Relaxed point defects in CeLaAl2O6 (R32)

Each is one defect in a periodic cell, named by the atoms that it adds and removes. Nearby atoms may have rearranged, and its site needn't be the most stable one. Unless it was free, the lattice is the bulk crystal's, which may come from another functional.

One interstitial H atom (Al8Ce4HLa4O24, net moment 4.9 μB), relaxed in r2SCAN+U with the lattice free:
41
Lattice="0.0071 6.164 4.3678 8.0982 -1.4905 -4.4261 -21.5568 -0.0994 0.1058" pbc="T T T"
Al -5.366 -0.037 -3.275
Al 5.457 0.006 -3.29
Al -10.782 -0.05 -3.228
O -9.421 -0.694 -2.089
O 1.362 -0.646 -2.139
La 2.628 1.575 -2.104
O -14.814 -0.623 -2.003
O -4.035 -0.574 -2.046
O -14.822 2.032 -0.085
O -4.038 2.111 -0.115
O 1.333 2.214 -0.079
Ce -10.689 0.076 0.022
O -9.419 2.182 -0.04
O -12.12 2.257 0.034
O -6.722 2.282 -0.011
O -1.365 2.316 -0.022
O 4.029 2.346 -0.042
Ce -8.09 4.597 0.028
O 0.11 4.582 0.048
Ce 2.674 4.611 -0.031
O -5.152 4.441 0.149
O -10.665 4.537 0.096
O 5.568 4.577 0.069
H -4.113 2.971 0.341
Al -8.057 1.512 1.114
O -2.9 3.168 2.011
O -13.644 3.103 2.105
O -8.173 3.096 2.139
O 4.068 5.411 2.139
O -18.963 3.038 2.205
La -16.176 2.981 2.228
La -10.744 3.034 2.182
La 0.018 3.105 2.168
O -12.12 5.307 2.229
O -6.722 5.348 2.198
O -1.325 5.388 2.17
Al -13.555 4.577 3.246
Al -18.85 4.549 3.342
Al -8.107 4.582 3.313
Al -2.708 4.608 3.259
Ce -0.001 6.147 4.335
